Relaxed structures from a DFT study of a Si dangling bond (backed by two Si and one O) near the interface of HfO2/SiO2 on Si(001)

They can include metastable forms and reference structures, such as a clean host or a free molecule. Learned potentials proposed many of the starting structures, and made any amorphous part.

A reaction's end (H5Hf33O131Si122, net moment 1 μB), relaxed in r2SCAN:
291
Lattice="10.8885 0 0 0 10.8885 0 1.0762 -0.3654 37.9438" pbc="T T T"
O 2.984 8.243 0.006
O 2.86 2.719 0.091
O 8.329 8.12 0.142
Si 4.04 3.844 0.289
Si 9.467 9.28 0.256
Si 1.573 1.769 0.422
Si 1.96 7.008 0.422
Si 7.226 6.975 0.476
Si 7.51 1.803 0.585
Si 9.166 3.578 0.607
Si 3.998 9.347 0.618
Si 0.219 8.146 1.551
Si 8.497 0.025 1.704
Si 2.78 0.115 1.655
Si 5.674 2.788 1.654
Si 3.033 5.442 1.728
Si 5.677 8.194 1.736
Si 8.298 5.39 1.788
Si 0.091 2.784 1.852
Si 4.274 1.404 2.995
Si 9.767 6.796 3.004
Si 1.515 9.524 3.008
Si 7.048 9.591 3.049
Si 1.558 4.157 3.083
Si 4.337 6.818 3.118
Si 9.784 1.302 3.191
Si 6.919 4.116 3.157
Si 5.629 0.034 4.376
Si 2.923 2.749 4.381
Si 8.345 2.717 4.407
Si 0.208 5.499 4.434
Si 2.914 8.201 4.367
Si 8.399 8.171 4.362
Si 0.252 -0.04 4.486
Si 5.643 5.485 4.518
Si 1.606 1.376 5.785
Si 6.986 1.379 5.764
Si 4.249 4.098 5.792
Si 9.725 4.093 5.759
Si 7.053 6.847 5.798
Si 1.569 6.857 5.767
Si 4.283 9.549 5.752
Si 9.732 9.504 5.785
Si 2.952 0.024 7.146
Si 8.36 0.008 7.093
Si 0.208 2.735 7.114
Si 5.638 2.743 7.116
Si 2.908 5.484 7.118
Si 8.391 5.455 7.144
Si 0.206 8.168 7.145
Si 5.658 8.199 7.122
Si 4.315 1.391 8.505
Si 9.713 1.37 8.461
Si 1.558 4.124 8.473
Si 6.998 4.091 8.482
Si 4.29 6.82 8.479
Si 9.742 6.816 8.518
Si 1.57 9.536 8.486
Si 7.026 9.557 8.486
Si 11.054 -0.012 9.813
Si 8.346 2.716 9.836
Si 2.953 2.794 9.816
Si 5.646 5.455 9.845
Si 2.949 8.189 9.844
Si 5.693 0.035 9.851
Si 11.096 5.452 9.868
Si 8.366 8.187 9.858
Si 1.561 1.389 11.058
Si 9.683 4.093 11.182
Si 1.583 6.828 11.206
Si 6.988 6.825 11.208
Si 4.353 9.545 11.185
Si 7.026 1.367 11.274
Si 4.315 4.113 11.257
Si 9.704 9.545 11.253
Si 2.965 0.095 12.39
Si 11.061 2.664 12.42
Si 5.675 2.737 12.645
Si 2.963 5.522 12.594
Si 8.339 5.471 12.563
Si 5.68 8.19 12.62
Si 11.108 8.183 12.568
Si 8.329 -0.03 12.685
Si 1.528 4.048 13.703
Si 1.667 9.617 13.739
Si 4.278 1.321 13.922
Si 9.786 1.334 13.918
Si 9.732 6.824 13.926
Si 7.013 4.129 14.018
Si 4.253 6.925 14.04
Si 7.001 9.491 14.148
Si 2.622 2.525 15.059
Si 10.936 5.19 15.066
Si 0.558 0.194 15.159
Si 8.729 2.978 15.179
Si 3.277 8.78 15.214
Si 5.092 10.409 15.233
Si 5.851 5.772 15.305
Si 8.239 7.854 15.456
O 1.568 1.399 15.615
O 9.843 4.092 15.682
O 7.058 6.773 15.769
H 0.837 5.816 16.151
O 3.055 3.341 16.401
O 8.174 2.202 16.511
H 5.364 -0.047 16.635
O 11.196 10.257 16.564
O 5.118 5.409 16.719
O 2.488 8.658 16.685
O 8.906 8.107 16.952
Si 1.282 9.369 17.529
Si 2.589 3.393 17.947
O 6.47 3.549 17.913
Si 7.86 2.724 18.007
O 10.027 5.925 17.993
O 1.065 3.987 18.078
Si 5.31 4.655 18.122
Si 9.785 7.517 18.189
O 11.222 8.258 18.229
O 9.221 3.482 18.508
O 2.678 1.91 18.564
O 3.822 4.222 18.637
Si 10.498 4.505 18.64
O 1.963 10.268 18.695
O 7.465 1.503 18.967
O 5.941 5.581 19.299
Si 2.067 0.772 19.515
O 9.008 7.752 19.631
O 0.566 1.292 19.889
O 6.671 10.081 19.989
O 10.723 4.754 20.216
Si 7.538 0.556 20.256
O 9.131 0.261 20.459
Si 6.384 5.193 20.808
O 2.931 0.598 20.869
Si 10.397 1.043 21.058
O 7.83 4.541 21.091
Si 9.199 7.999 21.225
Hf 6.002 8.805 21.309
O 5.285 4.159 21.445
O 6.378 6.664 21.517
O 7.074 1.227 21.645
O 10.364 8.963 21.603
O 3.256 5.766 21.674
Hf 9.722 4.476 21.822
O 10.037 2.426 21.906
O 4.152 8.24 21.905
O 9.325 6.588 22.083
O 7.855 8.573 22.055
O 2.846 3.154 22.174
Si 3.89 4.372 22.199
O 1.552 7.704 22.162
O 11.061 0.293 22.338
Si 3.015 7.191 22.382
O 5.401 10.281 22.577
Hf 3.143 1.043 22.779
Hf 0.696 9.244 23.13
O 11.293 4.822 23.151
Hf 7.582 6.638 23.331
O 2.59 9.967 23.293
Hf 6.579 0.859 23.529
O 4.898 1.96 23.582
O 1.596 1.823 23.746
O 6.47 5.012 23.831
O 3.843 4.603 23.859
Hf 10.439 1.551 23.956
O 8.411 1.989 24.011
O 8.861 4.872 23.957
O 3.346 7.21 24.058
O 5.883 7.617 24.052
Hf 4.444 9.199 24.126
Hf 1.847 3.837 24.178
Hf 10.431 6.041 24.734
O 11.464 7.838 24.669
O 10.639 10.614 24.738
O 8.729 7.457 24.79
O 6.226 10.154 24.89
Hf 7.508 3.613 25.018
Hf 5.041 5.928 24.994
O 3.721 0.341 25.07
O 11 3.079 25.265
O 6.58 1.678 25.546
O 1.379 5.488 25.474
Hf 4.54 2.206 25.717
O 2.717 3.021 25.91
O 5.59 4.016 25.944
Hf 2.159 7.323 26.016
O 3.718 8.777 26.034
O 6.7 6.28 26.336
O 3.761 6.026 26.52
O 8.611 9.773 26.526
O 9.789 6.001 26.612
Hf 6.831 -0.233 26.748
Hf 8.303 7.589 26.783
Hf 10.53 10.429 26.791
O 1.46 0.783 26.861
O 7.997 3.762 26.914
O 1.284 9.126 26.876
Hf 3.027 10.481 26.907
O 9.928 1.459 27.042
Hf 0.942 2.723 27.16
O 4.69 0.908 27.36
O 6.494 8.831 27.554
Hf 6.51 4.922 27.899
O 9.976 7.946 28.029
O 1.946 6.909 28.079
O 7.266 1.14 28.192
O 10.391 3.918 28.209
O 2.238 3.799 28.334
Hf 8.877 2.501 28.381
O 4.903 3.685 28.474
Hf 3.381 5.479 28.505
O 8.025 6.175 28.559
Hf 9.958 5.859 28.755
O 5.225 6.403 28.857
O 2.775 9.725 28.874
O 10.621 10.338 28.879
Hf 0.834 8.515 28.982
Hf 5.597 1.887 29.204
O 0.924 1.873 29.364
O 7.298 3.471 29.411
Hf 5.771 8.343 29.379
O 5.408 10.495 29.668
O 3.727 1.515 29.906
O 11.073 6.937 30.122
Hf 2.356 2.976 30.211
O 9.274 1.879 30.279
O 2.906 5.12 30.399
O 7.388 8.23 30.36
Hf 3.604 10.375 30.523
Hf 10.896 0.492 30.589
O 9.543 4.662 30.75
O 4.409 8.475 30.889
O 0.92 9.361 30.892
O 5.852 2.497 31.246
Hf 7.93 3.24 31.398
O 1.945 0.851 31.611
O 1.057 3.683 31.676
Si 7.716 8.413 31.93
Si 10.576 4.501 31.973
O 3.508 3.38 32.092
O 7.077 4.925 32.075
Hf 11.163 7.869 32.144
O 9.172 7.842 32.197
O 9.881 0.1 32.288
O 2.397 7.212 32.285
O 7.463 9.955 32.326
Si 4.836 2.588 32.523
Hf 2.511 5.178 32.474
O 7.805 1.709 32.641
O 11.24 5.811 32.637
O 6.502 7.595 32.741
O 3.215 9.829 32.707
Si 8.409 0.251 32.931
O 4.257 1.105 32.891
O 4.739 5.942 32.943
Hf 4.076 7.944 32.919
Si 2.741 0.465 32.998
O 9.75 3.59 33.074
Si 6.389 5.942 33.088
O 5.461 3.276 33.866
O 11.191 8.754 33.917
O 1.921 0.759 34.322
O 2.499 5.262 34.432
O 7.206 5.857 34.495
O 8.252 0.069 34.559
Si 9.966 3.437 34.737
O 3.527 7.682 34.865
O 11.492 2.87 35.06
O 9.292 7.467 35.232
O 3.467 2.534 35.317
O 8.749 2.525 35.264
O 9.645 4.916 35.284
Si 1.937 1.944 35.445
Si 5.094 2.774 35.389
Si 10.775 8.171 35.358
Si 8.501 6.072 35.471
Si 2.507 6.512 35.455
Si 7.802 1.242 35.575
O 6.145 1.485 35.55
O 11.888 7.05 35.705
H 4.865 9.054 36.2
H 5.644 10.43 36.531
O 5.456 3.779 36.615
O 10.815 9.249 36.599
O 5.516 9.496 36.788
O 1.853 1.256 36.906
O 2.89 5.912 36.914
O 7.858 6.011 36.958
O 8.107 0.773 37.077
H 10.728 3.633 37.218

A reaction's end (H5Hf33O131Si122, net moment 1 μB), relaxed in r2SCAN:
291
Lattice="10.8885 0 0 0 10.8885 0 1.0762 -0.3654 37.9438" pbc="T T T"
O 2.857 2.728 0.132
O 8.315 8.107 0.19
Si 4.037 3.853 0.274
Si 9.465 9.257 0.253
Si 1.595 1.729 0.401
Si 2.005 7.04 0.36
Si 4.113 9.364 0.394
Si 7.502 1.784 0.546
Si 7.199 6.962 0.485
Si 9.179 3.563 0.582
Si 0.246 8.139 1.531
Si 2.827 0.038 1.584
Si 5.674 2.771 1.64
Si 8.481 0.009 1.698
Si 3.03 5.458 1.709
Si 5.632 8.176 1.741
Si 0.1 2.754 1.837
Si 8.308 5.371 1.778
Si 4.268 1.363 2.957
Si 9.786 6.781 2.982
Si 1.534 9.523 2.984
Si 7.033 9.561 3.036
Si 1.559 4.15 3.055
Si 6.929 4.092 3.147
Si 4.341 6.79 3.126
Si 9.781 1.286 3.179
Si 5.628 0.018 4.371
Si 2.928 2.727 4.36
Si 8.35 2.696 4.431
Si 0.215 5.48 4.429
Si 2.912 8.181 4.378
Si 8.406 8.156 4.356
Si 5.646 5.452 4.527
Si 0.257 10.827 4.478
Si 1.605 1.363 5.776
Si 6.98 1.353 5.773
Si 4.25 4.068 5.792
Si 9.734 4.082 5.766
Si 1.568 6.836 5.774
Si 7.059 6.827 5.794
Si 4.285 9.534 5.755
Si 9.736 9.488 5.785
Si 8.362 -0.014 7.105
Si 0.215 2.719 7.124
Si 5.636 2.72 7.131
Si 2.91 5.462 7.126
Si 5.662 8.181 7.129
Si 2.95 0.01 7.151
Si 8.393 5.441 7.155
Si 0.205 8.15 7.156
Si 4.313 1.37 8.519
Si 9.716 1.351 8.469
Si 1.562 4.106 8.487
Si 6.998 4.074 8.492
Si 4.294 6.8 8.486
Si 9.744 6.799 8.532
Si 1.57 9.52 8.493
Si 7.028 9.537 8.499
Si 11.056 -0.029 9.826
Si 8.347 2.699 9.847
Si 2.955 2.776 9.834
Si 5.693 0.016 9.865
Si 5.649 5.438 9.858
Si 11.098 5.435 9.882
Si 2.951 8.172 9.852
Si 8.367 8.168 9.876
Si 1.562 1.372 11.073
Si 9.682 4.076 11.194
Si 1.585 6.813 11.217
Si 6.989 6.808 11.224
Si 4.353 9.528 11.197
Si 7.027 1.351 11.286
Si 4.317 4.097 11.272
Si 9.706 9.529 11.267
Si 2.967 0.079 12.405
Si 11.061 2.648 12.434
Si 2.965 5.508 12.606
Si 8.339 5.453 12.579
Si 5.679 8.175 12.633
Si 11.11 8.167 12.581
Si 8.329 -0.046 12.697
Si 5.678 2.722 12.66
Si 1.528 4.034 13.713
Si 1.668 9.601 13.752
Si 4.279 1.305 13.936
Si 9.785 1.318 13.931
Si 9.733 6.809 13.937
Si 7.012 4.113 14.036
Si 4.252 6.914 14.051
Si 7.001 9.476 14.159
Si 2.623 2.513 15.071
Si 10.939 5.176 15.078
Si 0.558 0.179 15.171
Si 8.729 2.961 15.195
Si 3.277 8.768 15.23
Si 5.094 10.395 15.247
Si 5.848 5.762 15.317
Si 8.241 7.841 15.466
O 1.568 1.386 15.617
O 9.846 4.077 15.684
O 7.06 6.759 15.771
H 0.844 5.803 16.159
O 3.052 3.335 16.407
O 8.18 2.182 16.524
H 5.37 -0.06 16.648
O 11.197 10.244 16.573
O 5.101 5.415 16.724
O 2.489 8.649 16.697
O 8.91 8.1 16.953
Si 1.282 9.36 17.546
O 6.476 3.563 17.881
Si 7.856 2.724 18.015
Si 2.588 3.385 17.957
O 10.026 5.916 17.986
O 1.064 3.981 18.081
Si 5.309 4.654 18.126
Si 9.783 7.506 18.197
O 11.223 8.244 18.234
O 9.221 3.476 18.509
O 2.678 1.898 18.562
O 3.824 4.211 18.64
Si 10.498 4.501 18.649
O 1.961 10.262 18.705
O 7.433 1.519 18.979
O 5.943 5.579 19.296
Si 2.068 0.769 19.528
O 9.001 7.746 19.628
O 0.568 1.294 19.892
O 6.665 10.084 19.987
O 10.723 4.76 20.219
Si 7.53 0.558 20.261
O 9.129 0.274 20.433
Si 6.386 5.2 20.811
O 2.934 0.597 20.876
Si 10.389 1.049 21.055
O 7.83 4.544 21.082
Si 9.198 8.004 21.222
Hf 5.998 8.814 21.319
O 5.284 4.167 21.442
O 6.382 6.674 21.51
O 10.369 8.967 21.578
O 7.081 1.221 21.655
O 3.253 5.771 21.664
Hf 9.718 4.48 21.829
O 10.03 2.433 21.899
O 4.144 8.246 21.877
O 9.323 6.595 22.079
O 7.859 8.585 22.054
O 2.849 3.157 22.171
Si 3.888 4.379 22.196
O 1.547 7.709 22.151
O 11.039 0.294 22.337
Si 3.012 7.199 22.369
O 5.39 10.293 22.58
Hf 3.148 1.049 22.79
O 11.291 4.829 23.146
Hf 0.69 9.247 23.122
Hf 7.583 6.653 23.333
O 2.581 9.97 23.287
Hf 6.578 0.864 23.542
O 4.902 1.974 23.584
O 1.588 1.827 23.734
O 6.47 5.025 23.821
O 3.839 4.616 23.853
Hf 10.433 1.555 23.959
O 8.407 1.998 24.009
O 8.859 4.88 23.951
O 3.346 7.223 24.044
O 5.879 7.633 24.036
Hf 4.435 9.21 24.127
Hf 1.844 3.842 24.175
Hf 10.428 6.047 24.735
O 11.459 7.843 24.658
O 10.632 10.617 24.733
O 8.727 7.467 24.79
O 6.218 10.162 24.896
Hf 7.501 3.623 25.014
Hf 5.04 5.941 24.984
O 3.715 0.351 25.055
O 10.998 3.088 25.259
O 6.579 1.688 25.548
O 1.379 5.495 25.466
Hf 4.54 2.216 25.72
O 2.715 3.025 25.9
O 5.585 4.028 25.932
Hf 2.154 7.333 26.007
O 3.714 8.787 26.028
O 6.697 6.289 26.326
O 3.758 6.041 26.505
O 8.601 9.783 26.524
O 9.789 6.01 26.61
Hf 6.817 -0.232 26.761
O 1.454 0.79 26.85
Hf 8.297 7.601 26.787
Hf 10.52 10.436 26.788
O 7.993 3.774 26.906
O 1.279 9.136 26.865
Hf 3.019 10.489 26.903
O 9.921 1.468 27.032
Hf 0.938 2.73 27.159
O 4.687 0.907 27.351
O 6.49 8.833 27.562
Hf 6.508 4.933 27.896
O 9.972 7.96 28.02
O 1.94 6.918 28.064
O 7.263 1.148 28.192
O 10.386 3.93 28.204
O 2.24 3.808 28.317
Hf 8.873 2.511 28.374
O 4.903 3.687 28.46
Hf 3.378 5.489 28.489
O 8.024 6.185 28.55
Hf 9.958 5.872 28.753
O 5.221 6.409 28.85
O 2.78 9.724 28.861
O 10.62 10.349 28.87
Hf 0.837 8.528 28.973
Hf 5.592 1.89 29.205
O 0.922 1.887 29.342
O 7.298 3.487 29.404
Hf 5.761 8.35 29.397
O 5.402 10.505 29.659
O 3.721 1.523 29.897
O 11.075 6.957 30.112
Hf 2.353 2.993 30.201
O 9.275 1.895 30.27
O 2.893 5.142 30.374
O 7.388 8.228 30.357
Hf 3.595 10.377 30.522
Hf 10.899 0.51 30.577
O 9.539 4.682 30.748
O 4.418 8.501 30.914
O 0.937 9.387 30.877
O 5.857 2.503 31.238
Hf 7.93 3.26 31.39
O 1.933 0.894 31.6
O 1.059 3.712 31.657
Si 7.725 8.42 31.926
Si 10.582 4.526 31.964
O 3.515 3.415 32.052
O 7.061 4.934 32.07
Hf 11.185 7.893 32.138
O 9.19 7.869 32.184
O 9.889 0.108 32.273
O 2.404 7.248 32.274
O 7.47 9.968 32.303
Si 4.828 2.617 32.505
Hf 2.527 5.225 32.454
O 7.82 1.728 32.636
O 11.241 5.841 32.619
O 6.524 7.596 32.741
O 3.177 9.862 32.689
Si 8.415 0.261 32.912
O 4.244 1.14 32.883
Si 2.729 0.501 32.987
O 4.722 5.978 32.953
Hf 4.077 8.001 32.998
O 9.765 3.614 33.073
Si 6.373 5.953 33.085
O 5.431 3.338 33.839
O 11.19 8.728 33.937
O 1.907 0.801 34.308
O 2.418 5.191 34.419
O 8.268 0.08 34.538
O 7.175 5.838 34.503
Si 9.986 3.461 34.731
H 5.248 9.249 34.684
O 3.369 7.612 34.824
O 11.508 2.908 35.075
O 9.233 7.481 35.238
O 8.804 2.519 35.28
O 3.482 2.551 35.326
O 9.627 4.93 35.286
Si 1.95 1.973 35.438
Si 5.106 2.815 35.363
Si 2.406 6.44 35.441
Si 10.736 8.138 35.359
Si 7.808 1.263 35.534
O 6.2 1.593 35.495
Si 8.467 6.071 35.47
O 11.786 6.965 35.733
O 5.435 3.81 36.615
O 10.795 9.221 36.603
O 1.855 1.275 36.899
O 2.844 5.879 36.905
O 8.094 0.752 37.046
O 7.848 5.994 36.97
O 5.885 9.554 36.955
H 6.642 10.15 37.051
H 10.744 3.629 37.202
O 4.107 7.876 37.868

A reaction's end (H5Hf33O131Si122, net moment 1 μB), relaxed in r2SCAN:
291
Lattice="10.8885 0 0 0 10.8885 0 1.0762 -0.3654 37.9438" pbc="T T T"
O 2.846 2.714 0.182
Si 4.028 3.836 0.248
Si 2.01 7.023 0.329
O 8.308 8.097 0.257
Si 9.463 9.239 0.254
Si 1.583 1.705 0.378
Si 4.132 9.348 0.399
Si 7.508 1.767 0.518
Si 7.193 6.94 0.479
Si 9.185 3.551 0.571
Si 0.253 8.118 1.538
Si 2.824 0.019 1.591
Si 5.674 2.752 1.632
Si 8.474 -0.003 1.706
Si 3.025 5.441 1.708
Si 0.092 2.731 1.842
Si 8.311 5.347 1.787
Si 5.629 8.147 1.768
Si 4.267 1.347 2.949
Si 1.558 4.128 3.045
Si 9.788 6.763 2.977
Si 1.532 9.507 2.986
Si 7.032 9.542 3.037
Si 6.924 4.07 3.143
Si 4.331 6.764 3.132
Si 9.773 1.27 3.184
Si 5.626 0.004 4.378
Si 2.928 2.71 4.366
Si 8.344 2.681 4.444
Si 0.212 5.457 4.434
Si 8.408 8.137 4.366
Si 2.907 8.164 4.391
Si 5.641 5.427 4.535
Si 0.251 10.809 4.487
Si 1.601 1.347 5.777
Si 6.976 1.335 5.78
Si 4.247 4.048 5.8
Si 9.731 4.066 5.771
Si 1.562 6.815 5.778
Si 7.054 6.807 5.794
Si 4.284 9.52 5.758
Si 9.735 9.47 5.792
Si 8.359 -0.031 7.118
Si 0.212 2.703 7.135
Si 5.632 2.701 7.146
Si 2.907 5.444 7.139
Si 5.66 8.165 7.138
Si 2.947 -0.006 7.161
Si 8.389 5.425 7.167
Si 11.09 8.131 7.169
Si 9.713 1.336 8.477
Si 4.308 1.354 8.528
Si 1.558 4.09 8.496
Si 6.995 4.058 8.5
Si 4.292 6.785 8.492
Si 9.738 6.783 8.541
Si 1.567 9.504 8.499
Si 7.024 9.52 8.507
Si 11.053 -0.045 9.839
Si 2.95 2.76 9.85
Si 5.689 0 9.878
Si 8.344 2.683 9.862
Si 5.645 5.423 9.872
Si 11.093 5.419 9.895
Si 2.948 8.157 9.864
Si 8.363 8.152 9.891
Si 1.557 1.356 11.084
Si 9.678 4.062 11.205
Si 1.581 6.799 11.224
Si 6.984 6.792 11.236
Si 4.35 9.513 11.207
Si 7.021 1.336 11.296
Si 4.314 4.083 11.283
Si 9.702 9.514 11.276
Si 2.963 0.064 12.422
Si 11.056 2.633 12.45
Si 8.334 5.436 12.598
Si 2.961 5.496 12.619
Si 5.675 8.162 12.648
Si 11.107 8.151 12.594
Si 8.325 -0.061 12.711
Si 5.674 2.708 12.676
Si 1.523 4.024 13.721
Si 1.664 9.585 13.761
Si 9.779 1.303 13.942
Si 9.73 6.795 13.947
Si 4.274 1.294 13.95
Si 7.005 4.099 14.052
Si 4.245 6.904 14.062
Si 6.997 9.462 14.17
Si 2.618 2.508 15.089
Si 10.938 5.165 15.096
Si 0.552 0.163 15.187
Si 8.722 2.941 15.219
Si 3.271 8.759 15.25
Si 5.838 5.75 15.338
Si 5.093 10.386 15.264
Si 8.242 7.829 15.483
O 1.56 1.374 15.61
O 9.843 4.061 15.677
O 7.059 6.746 15.763
H 0.848 5.793 16.169
O 3.038 3.334 16.414
O 8.177 2.161 16.538
O 11.195 10.227 16.577
H 5.377 -0.069 16.66
O 5.083 5.419 16.734
O 2.484 8.643 16.706
O 8.913 8.094 16.954
Si 1.279 9.353 17.571
O 6.472 3.568 17.843
Si 7.843 2.721 18.032
Si 2.577 3.38 17.976
O 10.018 5.907 17.974
O 1.055 3.98 18.078
Si 5.307 4.652 18.141
Si 9.778 7.495 18.214
O 11.222 8.228 18.233
O 9.215 3.474 18.498
O 2.668 1.888 18.556
O 3.82 4.204 18.642
Si 10.489 4.5 18.666
O 1.958 10.264 18.709
O 7.395 1.529 18.992
O 5.952 5.574 19.293
Si 2.064 0.77 19.549
O 8.991 7.746 19.625
O 11.451 1.296 19.891
O 6.654 10.085 19.993
O 10.717 4.771 20.223
Si 7.517 0.558 20.276
O 9.122 0.294 20.408
Si 6.394 5.212 20.821
O 2.936 0.6 20.883
Si 10.377 1.06 21.058
O 7.835 4.542 21.064
Si 9.195 8.018 21.226
O 5.282 4.184 21.437
Hf 5.987 8.829 21.351
O 6.4 6.692 21.497
O 10.379 8.977 21.545
O 7.081 1.218 21.669
O 3.244 5.778 21.653
O 4.127 8.248 21.797
O 10.024 2.448 21.889
Hf 9.714 4.491 21.852
O 9.318 6.607 22.07
O 1.54 7.716 22.14
O 7.87 8.607 22.06
O 2.859 3.16 22.165
Si 3.885 4.392 22.195
O 11.018 0.302 22.335
Si 3.01 7.215 22.348
O 5.363 10.316 22.594
Hf 3.157 1.058 22.81
O 11.294 4.84 23.141
Hf 0.685 9.254 23.116
Hf 7.59 6.683 23.344
O 2.575 9.973 23.281
Hf 6.575 0.873 23.566
O 4.906 1.994 23.594
O 1.585 1.834 23.726
O 3.834 4.639 23.845
O 6.472 5.052 23.8
O 8.861 4.894 23.941
Hf 10.431 1.566 23.972
O 8.405 2.014 24.002
O 3.355 7.256 24.021
O 5.876 7.668 24.003
Hf 1.844 3.852 24.18
Hf 4.42 9.239 24.153
O 11.459 7.851 24.649
Hf 10.429 6.054 24.749
O 10.629 10.622 24.719
O 8.737 7.481 24.793
O 6.213 10.174 24.909
O 3.71 0.361 25.045
Hf 7.491 3.638 25.006
Hf 5.04 5.962 24.97
O 11.002 3.109 25.253
O 1.388 5.509 25.459
O 6.58 1.703 25.551
Hf 4.542 2.229 25.737
O 2.717 3.038 25.896
O 5.579 4.045 25.903
Hf 2.153 7.347 26.009
O 3.713 8.803 26.039
O 6.7 6.297 26.302
O 3.764 6.063 26.49
O 8.596 9.794 26.52
O 9.8 6.022 26.616
Hf 6.806 -0.241 26.786
O 1.453 0.807 26.831
Hf 8.295 7.611 26.799
Hf 10.512 10.458 26.782
O 7.989 3.789 26.89
O 1.27 9.149 26.857
Hf 3.006 10.499 26.923
O 9.913 1.492 27
Hf 0.939 2.746 27.175
O 4.685 0.903 27.344
O 6.505 8.817 27.567
Hf 6.503 4.945 27.888
O 9.957 7.964 28.036
O 1.945 6.937 28.052
O 7.266 1.159 28.181
O 10.378 3.947 28.203
O 2.241 3.827 28.316
Hf 8.868 2.525 28.36
O 4.907 3.679 28.422
Hf 3.375 5.506 28.483
O 8.019 6.19 28.54
Hf 9.955 5.882 28.776
O 5.228 6.41 28.843
O 10.605 10.376 28.835
O 2.769 9.738 28.871
Hf 11.706 8.546 28.97
Hf 5.592 1.894 29.2
O 0.914 1.913 29.305
O 7.296 3.502 29.393
Hf 5.788 8.346 29.426
O 5.425 10.504 29.625
O 3.723 1.532 29.889
O 11.101 6.957 30.107
Hf 2.347 3.007 30.214
O 9.26 1.906 30.255
O 7.435 8.215 30.346
O 2.91 5.163 30.36
Hf 3.625 10.38 30.526
Hf 10.895 0.535 30.561
O 9.535 4.699 30.762
O 11.751 9.426 30.844
O 4.471 8.529 30.946
O 5.868 2.474 31.228
Hf 7.933 3.258 31.384
O 1.875 0.988 31.572
O 1.069 3.764 31.639
Si 7.787 8.413 31.917
O 3.539 3.455 32.026
Si 10.594 4.561 31.973
O 7.052 4.906 32.087
Hf 11.257 7.921 32.148
O 9.244 7.856 32.187
O 7.564 9.976 32.242
O 9.944 0.188 32.3
O 2.389 7.3 32.281
Hf 2.57 5.322 32.44
Si 4.809 2.594 32.471
O 11.236 5.869 32.645
O 2.991 9.853 32.561
O 7.835 1.742 32.656
O 6.598 7.578 32.724
O 4.186 1.124 32.813
Si 8.451 0.274 32.899
Si 2.667 0.492 32.934
O 4.743 6.02 32.986
O 9.787 3.626 33.082
Si 6.386 5.963 33.078
Hf 4.195 8.123 33.098
O 5.421 3.282 33.825
H 5.116 9.517 33.904
O 11.189 8.748 33.966
O 1.888 0.797 34.289
O 2.403 5.158 34.416
O 8.299 0.071 34.529
O 7.185 5.816 34.509
Si 9.994 3.457 34.725
O 3.361 7.593 34.854
O 11.507 2.9 35.11
O 8.82 2.514 35.302
Si 5.107 2.777 35.341
O 9.634 4.915 35.319
O 9.234 7.473 35.28
Si 1.947 1.954 35.416
O 3.487 2.51 35.357
Si 2.4 6.421 35.413
Si 10.742 8.121 35.358
Si 7.824 1.249 35.509
O 6.221 1.586 35.528
Si 8.472 6.057 35.462
O 11.782 6.949 35.763
O 5.417 3.786 36.608
O 10.791 9.202 36.625
O 1.847 1.255 36.895
O 2.834 5.852 36.903
O 8.114 0.728 37.036
O 7.848 5.977 36.979
O 5.945 9.546 37.017
H 6.686 10.163 37.083
H 10.78 3.638 37.213
O 4.125 7.859 37.896
